Relaxed structures: Fm-3m MgSe(100) on Pa-3 FeS2(100)

2 cells of MgSe(100) on 1 of FeS2(100), with [010] along [010]; the film is strained by −1.1% and −1.1% in the plane and +0.9% along its normal. The learned potential PET-MAD placed the film on the substrate, for up to three pairs of terminations. DFT then relaxed up to 6 Å on each side of the interface, with the rest of the substrate held and the rest of the film rigid, and the same atoms of each slab alone.

The interface (18 Fe, 14 Mg, 36 S and 14 Se atoms), relaxed in r2SCAN+rVV10:
82
Lattice="5.3892 0 0 0 5.3892 0 0 0 56" pbc="T T F"
S 4.743 2.061 7.261
S 3.337 4.755 7.265
Fe 5.34 0.066 7.981
Fe 2.745 2.758 7.982
S 2.064 0.661 8.401
S 0.63 3.357 8.399
S 4.77 0.629 9.933
S 3.316 3.322 9.933
Fe 5.384 2.689 10.544
Fe 2.704 5.382 10.545
S 2.068 2.064 11.16
S 0.629 4.759 11.161
S 4.77 2.075 12.605
S 3.314 4.77 12.605
Fe 0 0 13.224
Fe 2.695 2.695 13.224
S 2.075 0.619 13.843
S 0.619 3.314 13.843
S 4.77 0.619 15.299
S 3.314 3.314 15.299
Fe 2.695 0 15.918
Fe 0 2.695 15.918
S 2.075 2.075 16.537
S 0.619 4.77 16.537
S 4.77 2.075 17.994
S 3.314 4.77 17.994
Fe 0 0 18.613
Fe 2.695 2.695 18.613
S 2.075 0.619 19.232
S 0.619 3.314 19.232
S 4.77 0.619 20.688
S 3.314 3.314 20.688
Fe 2.695 0 21.307
Fe 0 2.695 21.307
S 2.075 2.075 21.927
S 0.619 4.77 21.927
S 4.77 2.075 23.383
S 3.314 4.77 23.383
Fe 0 0 24.002
Fe 2.695 2.695 24.002
S 2.075 0.619 24.621
S 0.619 3.314 24.621
S 4.766 0.624 26.068
S 3.317 3.318 26.068
Fe 5.385 2.691 26.691
Fe 2.699 5.386 26.691
S 2.075 2.073 27.312
S 0.619 4.768 27.312
S 4.745 2.039 28.801
S 3.339 4.733 28.801
Fe 2.657 2.645 29.346
Fe 0.037 5.34 29.346
S 2.079 0.624 29.921
S 0.615 3.319 29.921
Se 5.279 0.409 32.148
Se 2.804 3.104 32.149
Mg 2.644 0.383 32.332
Mg 0.049 3.078 32.332
Mg 5.354 0.372 34.935
Mg 2.727 3.067 34.936
Se 2.665 0.374 34.999
Se 0.028 3.069 34.999
Mg 2.693 0.371 37.724
Se 5.387 0.371 37.724
Se 2.693 3.066 37.724
Mg 5.387 3.066 37.724
Se 2.693 0.371 40.473
Mg 5.387 0.371 40.473
Mg 2.693 3.066 40.473
Se 5.387 3.066 40.473
Mg 2.693 0.371 43.223
Se 5.387 0.371 43.223
Se 2.693 3.066 43.223
Mg 5.387 3.066 43.223
Se 2.693 0.368 45.929
Se 5.388 3.063 45.929
Mg 0 0.371 46.039
Mg 2.695 3.066 46.039
Mg 2.692 0.372 48.571
Mg 5.387 3.067 48.571
Se 5.387 0.37 48.793
Se 2.692 3.064 48.793

The strained slab of Fm-3m MgSe(100) alone (14 Mg and 14 Se atoms), relaxed in r2SCAN+rVV10:
28
Lattice="5.3892 0 0 0 5.3892 0 0 0 30.24" pbc="T T F"
Se 5.384 0.352 6.782
Se 2.689 3.047 6.782
Mg 2.689 0.352 7.024
Mg 5.384 3.047 7.024
Mg 5.384 0.353 9.554
Mg 2.689 3.047 9.554
Se 2.689 0.353 9.652
Se 5.384 3.047 9.652
Mg 2.69 0.353 12.37
Se 5.385 0.353 12.37
Se 2.69 3.048 12.37
Mg 5.385 3.048 12.37
Se 2.69 0.353 15.119
Mg 5.385 0.353 15.119
Mg 2.69 3.048 15.119
Se 5.385 3.048 15.119
Mg 2.69 0.353 17.868
Se 5.385 0.353 17.868
Se 2.69 3.048 17.868
Mg 5.385 3.048 17.868
Se 2.69 0.351 20.575
Se 5.385 3.045 20.575
Mg 5.387 0.353 20.685
Mg 2.692 3.048 20.685
Mg 2.69 0.354 23.217
Mg 5.384 3.049 23.217
Se 5.384 0.352 23.438
Se 2.689 3.047 23.438
